Relaxed crystal structures

TiSeI (P21/c), relaxed in r2SCAN+rVV10:
{"group": "P2_1/c", "cell": {"a": 6.704, "b": 7.487, "c": 6.582, "beta": 86.98}, "sites": [["Ti", "4e", 0.0028, 0.1281, 0.2211], ["Se", "4e", 0.2132, 0.1319, 0.8965], ["I", "4e", 0.2658, 0.6172, 0.9084]]}

TiSeI (P21/c), no spin, relaxed in r2SCAN+rVV10:
{"group": "P2_1/c", "cell": {"a": 6.732, "b": 7.374, "c": 6.413, "beta": 87.2}, "sites": [["Ti", "4e", 0.0014, 0.1259, 0.2183], ["Se", "4e", 0.2187, 0.1314, 0.8959], ["I", "4e", 0.2664, 0.6176, 0.9072]]}

TiSeS (F-43m), relaxed in r2SCAN+rVV10:
{"group": "F-43m", "cell": {"a": 9.989}, "sites": [["Ti", "16e", 0.6216, 0.6216, 0.6216], ["S", "16e", 0.379, 0.379, 0.379], ["Se", "16e", 0.877, 0.877, 0.877]]}

TiS2 (Fd-3m), no spin, relaxed in r2SCAN+rVV10:
{"group": "Fd-3m", "origin": 2, "cell": {"a": 9.748}, "sites": [["Ti", "16c", 0, 0, 0], ["S", "32e", 0.2484, 0.2484, 0.2484]]}

TiOS (I4/m), relaxed in r2SCAN+rVV10:
{"group": "I4/m", "cell": {"a": 10.664, "c": 3.178}, "sites": [["Ti", "8h", 0.1428, 0.3477, 0], ["S", "8h", 0.3662, 0.3258, 0], ["O", "8h", 0.9522, 0.3544, 0]]}

TiSeS (R3m), no spin, relaxed in r2SCAN+rVV10:
{"group": "R3m", "cell": {"a": 7.059, "c": 17.277}, "sites": [["Ti", "3a", 0, 0, 0], ["Ti", "9b", 0.1651, 0.8349, 0.8234], ["Se", "3a", 0, 0, 0.2461], ["Se", "9b", 0.1624, 0.8376, 0.5752], ["S", "3a", 0, 0, 0.7473], ["S", "9b", 0.1606, 0.8394, 0.076]]}

TiSeS (R3m), relaxed in r2SCAN+rVV10:
{"group": "R3m", "cell": {"a": 7.063, "c": 17.274}, "sites": [["Ti", "3a", 0, 0, 0], ["Ti", "9b", 0.1649, 0.8351, 0.8229], ["Se", "3a", 0, 0, 0.2454], ["Se", "9b", 0.1622, 0.8378, 0.5742], ["S", "3a", 0, 0, 0.7466], ["S", "9b", 0.1605, 0.8395, 0.075]]}

TiSeS (P63mc), no spin, relaxed in r2SCAN+rVV10:
{"group": "P6_3mc", "cell": {"a": 7.057, "c": 11.388}, "sites": [["Ti", "6c", 0.8345, 0.1655, 0], ["Ti", "2b", "1/3", "2/3", 0.2422], ["Se", "2a", 0, 0, 0.8648], ["Se", "6c", 0.4988, 0.5012, 0.8599], ["S", "6c", 0.1681, 0.8319, 0.108], ["S", "2b", "1/3", "2/3", 0.613]]}

TiOSe (I4/m), relaxed in r2SCAN+rVV10:
{"group": "I4/m", "cell": {"a": 10.973, "c": 3.23}, "sites": [["Ti", "8h", 0.1326, 0.3501, 0], ["Se", "8h", 0.3679, 0.3298, 0], ["O", "8h", 0.9524, 0.3585, 0]]}
